Relaxed point defects in Te4Ca2SnSr (R-3m)

Each is one defect in a periodic cell, named by the atoms that it adds and removes. Nearby atoms may have rearranged, and its site needn't be the most stable one. Unless it was free, the lattice is the bulk crystal's, which may come from another functional.

One interstitial Ca atom (Ca29Sn14Sr14Te56, charge +1, atomic moments summing to 0.5 μB), relaxed in r2SCAN+rVV10:
113
Lattice="-2.2738 -11.8149 0 -11.3689 -3.9383 0 -2.2738 -1.3128 -29.7326" pbc="T T T"
Te -13.641 -13.135 -29.72
Te -11.334 -9.203 -29.715
Te -6.821 -9.166 -29.709
Te -9.119 -5.257 -29.699
Ca -4.557 -2.623 -28.92
Sn -11.338 -11.867 -27.981
Sn -9.099 -7.875 -27.953
Sn -4.521 -7.843 -27.957
Sn -13.684 -15.742 -27.949
Sn -6.803 -11.422 -27.79
Sn -13.308 -8.088 -27.787
Sn -7.161 -4.123 -27.778
Te -9.076 -10.465 -26.059
Te -11.365 -6.575 -26.057
Te -6.849 -6.54 -26.059
Te -11.352 -14.43 -26.03
Te -13.653 -10.489 -26.04
Te -4.567 -10.51 -26.034
Te -4.54 -2.62 -25.88
Ca -13.643 -13.126 -24.184
Ca -9.074 -13.126 -24.188
Ca -11.374 -9.179 -24.177
Ca -6.829 -9.19 -24.171
Ca -9.089 -5.243 -24.175
Ca -4.551 -5.231 -24.184
Ca -2.285 -1.321 -24.18
Te -13.639 -15.747 -22.435
Te -11.37 -11.815 -22.443
Te -6.819 -11.795 -22.407
Te -13.628 -7.883 -22.406
Te -9.095 -7.869 -22.427
Te -4.545 -7.875 -22.438
Te -6.831 -3.942 -22.407
Sr -11.364 -14.436 -20.419
Sr -13.64 -10.502 -20.42
Sr -9.096 -10.501 -20.421
Sr -4.546 -10.501 -20.419
Sr -11.366 -6.562 -20.417
Sr -6.82 -6.565 -20.419
Sr -4.545 -2.624 -20.422
Te -13.641 -13.127 -18.456
Te -9.092 -13.126 -18.453
Te -11.367 -9.189 -18.454
Te -6.82 -9.19 -18.453
Te -9.093 -5.25 -18.454
Te -4.547 -5.253 -18.454
Te -2.27 -1.31 -18.452
Ca -13.64 -15.754 -16.654
Ca -11.367 -11.814 -16.654
Ca -6.819 -11.814 -16.654
Ca -9.095 -7.875 -16.655
Ca -4.547 -7.878 -16.654
Ca -6.818 -3.939 -16.655
Ca -2.274 -3.94 -16.655
Te -11.368 -14.441 -14.862
Te -9.094 -10.501 -14.861
Te -4.547 -10.502 -14.859
Te -11.37 -6.564 -14.86
Te -6.822 -6.565 -14.859
Te -2.275 -6.566 -14.859
Te -4.546 -2.625 -14.86
Ca -13.641 -13.129 -13.061
Ca -9.096 -13.126 -13.061
Ca -11.371 -9.19 -13.062
Ca -6.821 -9.191 -13.061
Ca -9.097 -5.252 -13.062
Ca -4.551 -5.253 -13.062
Ca -2.276 -1.312 -13.062
Te -13.644 -15.757 -11.266
Te -11.37 -11.815 -11.263
Te -6.822 -11.813 -11.263
Te -9.097 -7.877 -11.267
Te -4.547 -7.88 -11.264
Te -6.827 -3.939 -11.267
Te -2.281 -3.94 -11.266
Sr -11.372 -14.441 -9.291
Sr -9.095 -10.503 -9.293
Sr -4.539 -10.507 -9.295
Sr -11.378 -6.574 -9.298
Sr -6.823 -6.567 -9.296
Sr -2.276 -6.566 -9.291
Sr -4.555 -2.62 -9.297
Te -9.095 -13.124 -7.284
Te -11.371 -9.195 -7.288
Te -6.797 -9.211 -7.299
Te -2.275 -9.196 -7.283
Te -9.12 -5.267 -7.305
Te -4.549 -5.227 -7.302
Te -2.275 -1.319 -7.282
Ca -9.045 -7.92 -5.557
Ca -4.536 -7.817 -5.552
Ca -6.88 -3.958 -5.561
Ca -13.661 -15.771 -5.513
Ca -11.369 -11.819 -5.517
Ca -6.799 -11.839 -5.509
Ca -2.27 -3.926 -5.512
Te -11.421 -14.466 -3.677
Te -9.053 -10.555 -3.679
Te -4.549 -10.364 -3.674
Te -11.24 -6.646 -3.668
Te -6.819 -6.55 -3.723
Te -2.249 -6.526 -3.674
Te -4.669 -2.732 -3.676
Sn -2.266 -1.31 -2.467
Sn -6.808 -9.161 -1.901
Sn -9.092 -5.282 -1.869
Sn -4.571 -5.22 -1.871
Sn -9.138 -13.112 -1.84
Sn -11.387 -9.257 -1.834
Sn -2.231 -9.181 -1.838
Te -13.433 -15.632 -0.078
Te -7.016 -11.689 -0.124
Te -2.277 -4.179 -0.076

One interstitial Sn atom (Ca28Sn15Sr14Te56, charge +4), loosely relaxed in r2SCAN+rVV10:
113
Lattice="-2.2738 -11.8149 0 -11.3689 -3.9383 0 -2.2738 -1.3128 -29.7326" pbc="T T T"
Te -8.958 -13.185 -29.665
Sn -4.187 -2.793 -28.615
Sn -13.723 -15.677 -27.909
Sn -11.269 -11.923 -27.907
Sn -4.501 -7.862 -27.909
Sn -9.056 -7.847 -27.94
Sn -6.861 -11.37 -27.813
Sn -13.086 -8.194 -27.764
Sn -7.181 -4.159 -27.81
Te -11.441 -14.433 -26.077
Te -13.588 -10.523 -26.105
Te -9.146 -10.443 -26.078
Te -4.541 -10.44 -26.067
Te -6.855 -6.601 -26.083
Te -11.381 -6.549 -26.096
Te -4.637 -2.59 -25.868
Ca -4.555 -5.287 -24.151
Ca -13.651 -13.147 -24.101
Ca -9.189 -13.07 -24.131
Ca -11.377 -9.15 -24.104
Ca -6.852 -9.202 -24.12
Ca -9.063 -5.258 -24.125
Ca -2.268 -1.292 -24.145
Te -13.633 -15.769 -22.459
Te -6.84 -11.823 -22.46
Te -4.558 -7.883 -22.459
Te -6.817 -3.926 -22.468
Te -2.295 -3.931 -22.457
Te -11.41 -11.783 -22.435
Te -9.1 -7.866 -22.434
Sr -11.366 -14.439 -20.384
Sr -13.667 -10.492 -20.373
Sr -9.099 -10.501 -20.38
Sr -4.554 -10.514 -20.392
Sr -11.379 -6.57 -20.38
Sr -6.823 -6.556 -20.385
Sr -4.555 -2.623 -20.388
Te -13.649 -13.131 -18.473
Te -9.096 -13.127 -18.463
Te -11.377 -9.192 -18.462
Te -6.82 -9.19 -18.469
Te -9.101 -5.253 -18.468
Te -4.558 -5.246 -18.457
Te -2.278 -1.316 -18.462
Ca -13.644 -15.754 -16.648
Ca -11.374 -11.818 -16.647
Ca -6.822 -11.814 -16.645
Ca -9.097 -7.877 -16.647
Ca -4.55 -7.881 -16.646
Ca -6.828 -3.938 -16.643
Ca -2.278 -3.941 -16.641
Te -11.373 -14.442 -14.865
Te -9.098 -10.503 -14.868
Te -4.548 -10.504 -14.864
Te -11.37 -6.563 -14.867
Te -6.824 -6.565 -14.863
Te -2.279 -6.567 -14.864
Te -4.549 -2.625 -14.864
Ca -13.642 -13.13 -13.079
Ca -9.098 -13.126 -13.08
Ca -11.371 -9.189 -13.081
Ca -6.824 -9.192 -13.08
Ca -9.098 -5.251 -13.079
Ca -4.55 -5.251 -13.079
Ca -2.275 -1.313 -13.078
Te -13.642 -15.756 -11.263
Te -11.371 -11.817 -11.266
Te -6.82 -11.813 -11.264
Te -9.099 -7.875 -11.267
Te -4.546 -7.88 -11.268
Te -6.822 -3.936 -11.266
Te -2.276 -3.938 -11.264
Sr -6.821 -6.565 -9.354
Sr -11.369 -14.442 -9.344
Sr -9.097 -10.506 -9.349
Sr -4.542 -10.504 -9.342
Sr -11.374 -6.565 -9.341
Sr -2.276 -6.565 -9.346
Sr -4.547 -2.619 -9.339
Te -9.1 -13.131 -7.276
Te -11.368 -9.198 -7.29
Te -6.818 -9.189 -7.291
Te -2.267 -9.185 -7.28
Te -9.091 -5.267 -7.281
Te -4.556 -5.248 -7.281
Te -2.272 -1.303 -7.252
Ca -13.598 -15.741 -5.604
Ca -11.363 -11.811 -5.574
Ca -6.847 -11.795 -5.606
Ca -9.094 -7.91 -5.603
Ca -4.547 -7.864 -5.612
Ca -6.843 -3.95 -5.604
Ca -2.269 -3.949 -5.618
Te -4.527 -10.504 -3.685
Te -11.351 -6.561 -3.687
Te -2.282 -6.538 -3.679
Te -4.564 -2.656 -3.673
Te -11.325 -14.416 -3.62
Te -9.101 -10.509 -3.618
Te -6.853 -6.625 -3.612
Sn -2.295 -1.324 -2.202
Sn -6.681 -9.271 -1.894
Sn -11.367 -9.225 -1.892
Sn -2.215 -9.032 -1.91
Sn -9.157 -5.302 -1.875
Sn -4.675 -5.199 -1.895
Sn -9.132 -13.121 -1.849
Te -2.245 -11.587 -0.113
Te -2.446 -4.038 -0.086
Te -11.38 -11.795 -0.013
Te -9.033 -7.934 -0.028
Te -4.557 -7.828 -0.04
Te -6.873 -3.957 -0.013

One interstitial Sn atom (Ca28Sn15Sr14Te56, charge +2), relaxed in r2SCAN+rVV10:
113
Lattice="-2.2738 -11.8149 0 -11.3689 -3.9383 0 -2.2738 -1.3128 -29.7326" pbc="T T T"
Sn -4.459 -2.639 -28.698
Sn -11.356 -11.829 -27.961
Sn -9.088 -7.865 -27.958
Sn -4.522 -7.873 -27.959
Sn -13.646 -15.733 -27.948
Sn -6.82 -11.418 -27.788
Sn -13.278 -8.099 -27.789
Sn -7.143 -4.114 -27.785
Te -9.095 -10.463 -26.074
Te -4.574 -10.512 -26.053
Te -11.382 -6.577 -26.077
Te -6.862 -6.559 -26.083
Te -11.359 -14.426 -26.045
Te -13.68 -10.473 -26.048
Te -4.577 -2.609 -25.751
Ca -13.647 -13.128 -24.168
Ca -11.384 -9.171 -24.157
Ca -6.835 -9.196 -24.153
Ca -9.088 -5.246 -24.163
Ca -9.124 -13.097 -24.139
Ca -4.569 -5.258 -24.146
Ca -2.269 -1.306 -24.142
Te -13.634 -15.744 -22.439
Te -11.392 -11.798 -22.432
Te -6.826 -11.792 -22.406
Te -13.639 -7.88 -22.41
Te -9.101 -7.87 -22.434
Te -4.548 -7.883 -22.441
Te -6.845 -3.941 -22.409
Sr -11.369 -14.433 -20.398
Sr -13.651 -10.497 -20.396
Sr -9.1 -10.496 -20.4
Sr -4.548 -10.502 -20.401
Sr -11.37 -6.562 -20.401
Sr -6.825 -6.564 -20.403
Sr -4.552 -2.624 -20.406
Te -13.645 -13.127 -18.457
Te -9.094 -13.124 -18.455
Te -11.372 -9.189 -18.453
Te -6.822 -9.188 -18.455
Te -4.553 -5.251 -18.454
Te -9.098 -5.25 -18.455
Te -2.274 -1.312 -18.456
Ca -13.643 -15.754 -16.654
Ca -11.369 -11.814 -16.653
Ca -6.819 -11.813 -16.654
Ca -9.096 -7.874 -16.653
Ca -4.549 -7.877 -16.652
Ca -6.823 -3.937 -16.653
Ca -2.277 -3.939 -16.653
Te -11.371 -14.441 -14.863
Te -9.095 -10.503 -14.863
Te -4.546 -10.502 -14.861
Te -11.37 -6.562 -14.861
Te -6.822 -6.563 -14.86
Te -2.276 -6.565 -14.861
Te -4.547 -2.624 -14.862
Ca -13.641 -13.127 -13.07
Ca -9.097 -13.128 -13.071
Ca -11.369 -9.19 -13.072
Ca -6.821 -9.19 -13.072
Ca -9.095 -5.251 -13.072
Ca -4.549 -5.252 -13.071
Ca -2.275 -1.312 -13.071
Te -13.642 -15.756 -11.272
Te -11.369 -11.815 -11.267
Te -6.82 -11.813 -11.271
Te -9.096 -7.876 -11.27
Te -4.546 -7.879 -11.268
Te -6.823 -3.939 -11.269
Te -2.275 -3.941 -11.271
Sr -11.371 -14.442 -9.318
Sr -9.092 -10.506 -9.319
Sr -4.541 -10.506 -9.321
Sr -11.372 -6.571 -9.321
Sr -6.819 -6.566 -9.323
Sr -2.273 -6.563 -9.316
Sr -4.548 -2.624 -9.321
Te -9.093 -13.139 -7.293
Te -11.359 -9.195 -7.294
Te -6.808 -9.198 -7.302
Te -2.277 -9.188 -7.291
Te -9.098 -5.266 -7.309
Te -4.549 -5.245 -7.297
Te -2.27 -1.317 -7.292
Ca -13.622 -15.753 -5.575
Ca -11.362 -11.822 -5.555
Ca -6.822 -11.824 -5.574
Ca -9.072 -7.895 -5.568
Ca -4.547 -7.864 -5.562
Ca -6.838 -3.957 -5.566
Ca -2.264 -3.949 -5.573
Te -11.373 -14.458 -3.699
Te -4.545 -10.551 -3.663
Te -9.065 -10.54 -3.7
Te -11.366 -6.551 -3.668
Te -6.827 -6.575 -3.722
Te -2.259 -6.541 -3.713
Te -4.517 -2.642 -3.649
Sn -2.266 -1.335 -2.157
Sn -11.408 -9.27 -1.862
Sn -6.813 -9.217 -1.922
Sn -2.193 -9.168 -1.868
Sn -4.539 -5.272 -1.895
Sn -9.09 -5.235 -1.898
Sn -9.124 -13.064 -1.848
Te -13.401 -15.58 -0.116
Te -7.016 -11.691 -0.062
Te -2.305 -4.208 -0.116
Te -11.376 -11.82 -0.009
Te -9.097 -7.897 -0.007
Te -4.571 -7.879 -0.018
Te -6.813 -3.943 0.002

One interstitial Sn atom (Ca28Sn15Sr14Te56, charge +3, atomic moments summing to 0.6 μB), relaxed in r2SCAN+rVV10:
113
Lattice="-2.2738 -11.8149 0 -11.3689 -3.9383 0 -2.2738 -1.3128 -29.7326" pbc="T T T"
Te -9.117 -13.104 -29.729
Sn -4.247 -2.753 -28.659
Sn -13.677 -15.697 -27.924
Sn -11.299 -11.884 -27.942
Sn -4.52 -7.877 -27.93
Sn -9.055 -7.849 -27.947
Sn -6.851 -11.419 -27.807
Sn -13.148 -8.173 -27.763
Sn -7.146 -4.115 -27.802
Te -11.392 -14.424 -26.054
Te -13.633 -10.5 -26.071
Te -9.122 -10.452 -26.077
Te -4.559 -10.485 -26.06
Te -11.382 -6.564 -26.085
Te -6.858 -6.576 -26.08
Te -4.613 -2.596 -25.808
Ca -13.649 -13.145 -24.131
Ca -9.158 -13.079 -24.129
Ca -11.379 -9.164 -24.124
Ca -6.842 -9.199 -24.142
Ca -9.07 -5.251 -24.14
Ca -4.562 -5.271 -24.147
Ca -2.273 -1.299 -24.141
Te -13.635 -15.763 -22.443
Te -11.404 -11.792 -22.423
Te -6.833 -11.807 -22.426
Te -9.098 -7.869 -22.429
Te -4.555 -7.882 -22.446
Te -6.829 -3.932 -22.429
Te -2.284 -3.937 -22.428
Sr -11.369 -14.438 -20.387
Sr -13.662 -10.493 -20.38
Sr -9.1 -10.499 -20.386
Sr -4.554 -10.508 -20.394
Sr -11.375 -6.57 -20.386
Sr -6.825 -6.559 -20.39
Sr -4.554 -2.621 -20.392
Te -13.649 -13.129 -18.46
Te -9.097 -13.126 -18.454
Te -11.376 -9.191 -18.452
Te -6.822 -9.189 -18.458
Te -9.101 -5.252 -18.456
Te -4.557 -5.247 -18.45
Te -2.276 -1.313 -18.454
Ca -13.645 -15.753 -16.648
Ca -11.374 -11.815 -16.647
Ca -6.822 -11.813 -16.646
Ca -9.098 -7.875 -16.647
Ca -4.552 -7.878 -16.646
Ca -6.827 -3.938 -16.645
Ca -2.279 -3.939 -16.644
Te -11.374 -14.441 -14.864
Te -9.098 -10.502 -14.866
Te -4.549 -10.502 -14.862
Te -11.372 -6.562 -14.862
Te -6.825 -6.564 -14.86
Te -2.28 -6.566 -14.861
Te -4.55 -2.624 -14.862
Ca -13.644 -13.128 -13.077
Ca -9.099 -13.125 -13.078
Ca -11.372 -9.189 -13.078
Ca -6.824 -9.19 -13.078
Ca -9.099 -5.25 -13.077
Ca -4.552 -5.25 -13.077
Ca -2.278 -1.311 -13.076
Te -13.644 -15.754 -11.272
Te -11.372 -11.816 -11.27
Te -6.823 -11.811 -11.272
Te -9.099 -7.875 -11.272
Te -4.548 -7.877 -11.273
Te -6.824 -3.936 -11.272
Te -2.279 -3.938 -11.271
Sr -11.373 -14.442 -9.334
Sr -9.096 -10.506 -9.336
Sr -4.544 -10.502 -9.336
Sr -11.376 -6.565 -9.336
Sr -6.822 -6.564 -9.341
Sr -2.277 -6.562 -9.335
Sr -4.549 -2.619 -9.334
Te -9.098 -13.137 -7.29
Te -11.367 -9.195 -7.3
Te -6.816 -9.192 -7.301
Te -2.274 -9.185 -7.291
Te -9.096 -5.266 -7.298
Te -4.554 -5.245 -7.295
Te -2.271 -1.303 -7.283
Ca -13.61 -15.745 -5.59
Ca -11.364 -11.815 -5.568
Ca -6.838 -11.808 -5.593
Ca -9.091 -7.904 -5.586
Ca -4.548 -7.862 -5.589
Ca -6.841 -3.956 -5.586
Ca -2.268 -3.938 -5.602
Te -11.345 -14.438 -3.659
Te -9.087 -10.526 -3.659
Te -4.54 -10.531 -3.675
Te -11.365 -6.551 -3.673
Te -6.844 -6.609 -3.676
Te -2.272 -6.525 -3.705
Te -4.542 -2.643 -3.664
Sn -2.293 -1.327 -2.168
Sn -6.749 -9.26 -1.913
Sn -11.396 -9.233 -1.873
Sn -2.203 -9.084 -1.903
Sn -9.123 -5.255 -1.888
Sn -4.622 -5.246 -1.908
Sn -9.116 -13.088 -1.846
Te -13.484 -15.528 -0.12
Te -2.394 -4.146 -0.111
Te -11.377 -11.804 -0.011
Te -9.06 -7.925 -0.017
Te -4.565 -7.857 -0.032
Te -6.837 -3.948 -0.006

One interstitial Sn atom (Ca28Sn15Sr14Te56, charge +1, atomic moments summing to 0.6 μB), loosely relaxed in r2SCAN+rVV10:
113
Lattice="-2.2738 -11.8149 0 -11.3689 -3.9383 0 -2.2738 -1.3128 -29.7326" pbc="T T T"
Sn -4.629 -2.443 -28.465
Sn -13.64 -15.749 -27.985
Sn -9.1 -7.873 -27.972
Sn -4.513 -7.877 -28.004
Sn -11.377 -11.802 -27.95
Sn -13.371 -8.056 -27.886
Sn -6.8 -11.351 -27.786
Sn -7.119 -4.141 -27.82
Te -13.695 -10.456 -26.061
Te -11.387 -6.57 -26.099
Te -6.848 -6.589 -26.081
Te -11.36 -14.42 -26.042
Te -9.149 -10.459 -26.045
Te -4.508 -10.5 -26.037
Te -4.584 -2.625 -25.589
Ca -13.635 -13.111 -24.185
Ca -11.408 -9.152 -24.18
Ca -6.834 -9.208 -24.18
Ca -9.091 -5.246 -24.194
Ca -9.159 -13.081 -24.119
Ca -4.583 -5.3 -24.136
Ca -2.239 -1.283 -24.142
Te -13.621 -15.737 -22.417
Te -11.408 -11.778 -22.402
Te -6.826 -11.78 -22.385
Te -13.642 -7.88 -22.389
Te -9.102 -7.868 -22.432
Te -4.553 -7.903 -22.414
Te -6.861 -3.951 -22.382
Sr -11.371 -14.429 -20.396
Sr -13.663 -10.49 -20.393
Sr -9.101 -10.486 -20.406
Sr -4.548 -10.508 -20.399
Sr -11.368 -6.562 -20.412
Sr -6.834 -6.567 -20.408
Sr -4.559 -2.62 -20.419
Te -13.648 -13.124 -18.444
Te -9.095 -13.119 -18.447
Te -11.374 -9.184 -18.441
Te -6.823 -9.185 -18.442
Te -9.101 -5.252 -18.444
Te -4.56 -5.246 -18.446
Te -2.276 -1.317 -18.448
Ca -13.646 -15.756 -16.656
Ca -11.37 -11.812 -16.654
Ca -6.82 -11.813 -16.656
Ca -9.097 -7.874 -16.652
Ca -4.552 -7.874 -16.653
Ca -6.826 -3.935 -16.656
Ca -2.28 -3.938 -16.654
Te -11.372 -14.441 -14.862
Te -9.094 -10.503 -14.861
Te -4.547 -10.503 -14.859
Te -11.37 -6.565 -14.86
Te -6.823 -6.563 -14.857
Te -2.276 -6.563 -14.859
Te -4.548 -2.625 -14.861
Ca -13.641 -13.128 -13.067
Ca -9.097 -13.13 -13.067
Ca -11.367 -9.192 -13.066
Ca -6.82 -9.192 -13.067
Ca -9.096 -5.254 -13.066
Ca -4.548 -5.252 -13.066
Ca -2.274 -1.316 -13.067
Te -13.64 -15.756 -11.278
Te -11.366 -11.821 -11.272
Te -6.818 -11.819 -11.277
Te -9.091 -7.881 -11.273
Te -4.544 -7.881 -11.273
Te -6.821 -3.941 -11.275
Te -2.271 -3.944 -11.274
Sr -11.365 -14.451 -9.31
Sr -9.087 -10.512 -9.313
Sr -4.541 -10.509 -9.316
Sr -11.364 -6.57 -9.315
Sr -6.816 -6.57 -9.31
Sr -2.266 -6.571 -9.31
Sr -4.541 -2.634 -9.315
Te -9.083 -13.147 -7.314
Te -11.355 -9.196 -7.316
Te -6.807 -9.205 -7.315
Te -2.27 -9.202 -7.309
Te -9.092 -5.268 -7.312
Te -4.535 -5.259 -7.313
Te -2.261 -1.318 -7.317
Ca -13.628 -15.766 -5.557
Ca -11.348 -11.829 -5.563
Ca -6.807 -11.833 -5.561
Ca -9.072 -7.9 -5.554
Ca -4.538 -7.89 -5.551
Ca -6.806 -3.962 -5.553
Ca -2.258 -3.946 -5.565
Te -6.807 -6.591 -3.751
Te -11.362 -14.466 -3.723
Te -4.544 -10.562 -3.663
Te -9.055 -10.55 -3.726
Te -11.372 -6.572 -3.682
Te -2.241 -6.559 -3.747
Te -4.5 -2.617 -3.677
Sn -6.798 -9.202 -1.953
Sn -2.242 -1.389 -2.027
Sn -9.102 -13.082 -1.873
Sn -11.433 -9.275 -1.867
Sn -2.192 -9.205 -1.869
Sn -4.495 -5.298 -1.903
Sn -9.073 -5.215 -1.896
Te -13.405 -15.643 -0.148
Te -7.061 -11.667 -0.097
Te -4.552 -7.837 -0.08
Te -2.265 -4.171 -0.144
Te -11.367 -11.833 -0.027
Te -9.108 -7.892 -0.014
Te -6.802 -3.967 -0.047

Te in place of one Sr atom (Ca28Sn14Sr13Te57, charge +2), relaxed in r2SCAN+rVV10:
112
Lattice="-2.2738 -11.8149 0 -11.3689 -3.9383 0 -2.2738 -1.3128 -29.7326" pbc="T T T"
Te -13.647 -13.129 -29.71
Te -9.096 -13.123 -29.727
Te -11.373 -9.203 -29.72
Te -6.815 -9.186 -29.721
Te -9.108 -5.254 -29.722
Sn -13.659 -15.75 -27.975
Sn -11.362 -11.811 -27.967
Sn -6.8 -11.819 -27.964
Sn -13.67 -7.886 -27.967
Sn -9.104 -7.874 -27.986
Sn -4.552 -7.858 -27.969
Sn -6.83 -3.908 -27.962
Te -13.641 -10.473 -26.052
Te -9.059 -10.505 -26.06
Te -11.419 -6.599 -26.059
Te -6.849 -6.507 -26.056
Te -4.562 -2.619 -26.072
Te -11.366 -14.448 -26.048
Te -4.579 -10.495 -26.049
Ca -13.651 -13.123 -24.283
Ca -9.115 -13.12 -24.303
Ca -11.32 -9.233 -24.32
Ca -6.82 -9.109 -24.329
Ca -9.185 -5.278 -24.335
Ca -4.554 -5.261 -24.304
Ca -2.279 -1.302 -24.304
Te -13.634 -15.761 -22.465
Te -11.373 -11.794 -22.462
Te -9.096 -7.872 -22.475
Te -4.57 -7.887 -22.462
Te -6.83 -12.003 -22.335
Te -2.438 -3.852 -22.331
Te -6.659 -3.843 -22.321
Sr -11.396 -14.431 -20.48
Sr -13.643 -10.531 -20.483
Sr -9.106 -10.479 -20.473
Sr -4.541 -10.492 -20.486
Sr -11.351 -6.567 -20.472
Sr -6.841 -6.583 -20.471
Te -4.557 -2.626 -20.488
Te -8.955 -13.205 -18.608
Te -4.551 -5.078 -18.615
Te -2.42 -1.397 -18.604
Te -13.654 -13.134 -18.475
Te -11.38 -9.211 -18.49
Te -6.813 -9.18 -18.487
Te -9.109 -5.243 -18.489
Ca -6.825 -11.808 -16.657
Ca -9.102 -7.88 -16.679
Ca -6.832 -3.946 -16.654
Ca -2.27 -3.941 -16.653
Ca -13.6 -15.746 -16.648
Ca -11.418 -11.785 -16.645
Ca -4.562 -7.939 -16.64
Te -11.358 -14.421 -14.889
Te -9.108 -10.52 -14.898
Te -4.538 -10.536 -14.887
Te -11.375 -6.557 -14.893
Te -6.812 -6.57 -14.901
Te -2.31 -6.565 -14.888
Te -4.552 -2.629 -14.88
Ca -13.644 -13.133 -13.024
Ca -9.088 -13.128 -13.03
Ca -11.375 -9.191 -13.042
Ca -6.825 -9.202 -13.042
Ca -9.091 -5.254 -13.043
Ca -4.56 -5.25 -13.029
Ca -2.279 -1.332 -13.027
Te -13.637 -15.762 -11.266
Te -11.371 -11.816 -11.265
Te -6.821 -11.817 -11.256
Te -9.096 -7.88 -11.276
Te -4.553 -7.889 -11.263
Te -2.274 -3.951 -11.256
Te -6.83 -3.941 -11.258
Sr -11.372 -14.444 -9.254
Sr -9.096 -10.505 -9.258
Sr -4.544 -10.511 -9.253
Sr -11.367 -6.57 -9.256
Sr -6.824 -6.57 -9.258
Sr -2.276 -6.574 -9.253
Sr -4.549 -2.632 -9.254
Te -9.095 -13.133 -7.26
Te -11.367 -9.196 -7.262
Te -6.82 -9.196 -7.263
Te -2.273 -9.199 -7.26
Te -9.093 -5.257 -7.26
Te -4.548 -5.258 -7.261
Te -2.274 -1.323 -7.259
Ca -13.638 -15.765 -5.471
Ca -11.365 -11.824 -5.471
Ca -6.816 -11.824 -5.47
Ca -9.091 -7.888 -5.471
Ca -4.542 -7.885 -5.472
Ca -6.818 -3.947 -5.473
Ca -2.271 -3.949 -5.472
Te -11.36 -14.461 -3.627
Te -9.091 -10.519 -3.626
Te -4.537 -10.517 -3.626
Te -11.366 -6.583 -3.628
Te -6.813 -6.578 -3.629
Te -2.267 -6.577 -3.627
Te -4.544 -2.641 -3.626
Sn -9.096 -13.133 -1.816
Sn -11.383 -9.194 -1.819
Sn -6.829 -9.195 -1.817
Sn -2.278 -9.2 -1.816
Sn -9.095 -5.258 -1.818
Sn -4.559 -5.263 -1.817
Sn -2.282 -1.319 -1.823
Te -11.364 -3.943 0.001
Te -2.285 -3.944 0.002

Te in place of one Sr atom (Ca28Sn14Sr13Te57, charge -2), loosely relaxed in r2SCAN+rVV10:
112
Lattice="-2.2738 -11.8149 0 -11.3689 -3.9383 0 -2.2738 -1.3128 -29.7326" pbc="T T T"
Sn -9.168 -7.882 -27.977
Sn -13.631 -15.763 -27.903
Sn -11.412 -11.822 -27.949
Sn -6.795 -11.85 -27.946
Sn -13.659 -7.875 -27.899
Sn -4.522 -7.931 -27.934
Sn -6.833 -3.89 -27.947
Te -13.658 -10.532 -26.151
Te -9.064 -10.544 -26.208
Te -6.939 -6.591 -26.211
Te -11.405 -14.409 -26.124
Te -4.546 -10.517 -26.109
Te -11.385 -6.542 -26.129
Te -4.604 -2.601 -26.144
Ca -11.165 -9.267 -24.341
Ca -6.832 -9.144 -24.276
Ca -4.798 -5.348 -24.349
Ca -13.665 -13.103 -24.208
Ca -9.114 -13.142 -24.188
Ca -9.114 -5.23 -24.232
Ca -2.36 -1.323 -24.073
Te -13.674 -8.182 -23.094
Te -6.928 -11.672 -22.588
Te -13.619 -15.722 -22.467
Te -11.408 -11.78 -22.454
Te -9.092 -7.855 -22.451
Te -6.849 -3.945 -22.51
Te -4.568 -7.895 -22.442
Te -2.951 -2.79 -20.732
Sr -4.63 -10.658 -20.468
Sr -13.734 -10.215 -20.469
Sr -11.285 -14.393 -20.445
Sr -9.078 -10.556 -20.443
Sr -11.245 -6.5 -20.389
Sr -6.764 -6.482 -20.433
Te -13.669 -13.083 -18.544
Te -6.839 -9.176 -18.468
Te -9.091 -13.109 -18.42
Te -11.336 -9.162 -18.443
Te -9.052 -5.195 -18.403
Te -4.61 -5.328 -18.306
Te -2.263 -1.195 -18.181
Ca -11.382 -11.818 -16.716
Ca -6.906 -11.789 -16.651
Ca -9.087 -7.858 -16.659
Ca -4.555 -7.908 -16.668
Ca -6.779 -3.882 -16.669
Ca -2.32 -3.939 -16.705
Ca -13.592 -15.659 -16.645
Te -11.367 -14.414 -14.79
Te -9.125 -10.477 -14.8
Te -4.568 -10.486 -14.798
Te -11.374 -6.551 -14.833
Te -6.846 -6.558 -14.8
Te -2.276 -6.563 -14.819
Te -4.561 -2.609 -14.782
Ca -4.563 -5.253 -13.051
Ca -2.278 -1.305 -13.05
Ca -13.66 -13.111 -13.036
Ca -9.108 -13.11 -13.026
Ca -11.394 -9.17 -13.046
Ca -6.841 -9.172 -13.035
Ca -9.113 -5.252 -13.046
Te -13.657 -15.748 -11.221
Te -11.386 -11.804 -11.214
Te -6.832 -11.807 -11.216
Te -9.116 -7.873 -11.211
Te -4.564 -7.871 -11.21
Te -6.839 -3.937 -11.221
Te -2.293 -3.932 -11.219
Sr -11.382 -14.439 -9.257
Sr -9.109 -10.5 -9.25
Sr -4.559 -10.502 -9.252
Sr -11.384 -6.561 -9.25
Sr -6.839 -6.56 -9.252
Sr -2.287 -6.561 -9.251
Sr -4.566 -2.624 -9.256
Te -9.107 -13.132 -7.263
Te -11.38 -9.192 -7.259
Te -6.83 -9.193 -7.262
Te -2.284 -9.194 -7.264
Te -9.107 -5.251 -7.26
Te -4.559 -5.252 -7.264
Te -2.289 -1.316 -7.262
Ca -13.652 -15.762 -5.464
Ca -11.375 -11.822 -5.466
Ca -6.83 -11.824 -5.464
Ca -9.102 -7.885 -5.463
Ca -4.554 -7.885 -5.468
Ca -6.827 -3.946 -5.465
Ca -2.284 -3.947 -5.465
Te -11.368 -14.457 -3.676
Te -9.1 -10.518 -3.669
Te -4.558 -10.516 -3.67
Te -11.378 -6.583 -3.667
Te -6.822 -6.581 -3.668
Te -2.286 -6.586 -3.671
Te -4.552 -2.641 -3.668
Sn -9.098 -13.145 -1.812
Sn -11.398 -9.205 -1.803
Sn -6.826 -9.189 -1.801
Sn -2.298 -9.209 -1.8
Sn -9.103 -5.26 -1.806
Sn -4.553 -5.269 -1.779
Sn -2.28 -1.334 -1.783
Te -9.145 -7.893 -0.05
Te -11.385 -11.833 -0.039
Te -6.827 -11.817 -0.042
Te -4.553 -7.886 -0.038
Te -11.361 -3.963 -0.033
Te -6.839 -3.943 -0.041
Te -2.29 -3.946 -0.015
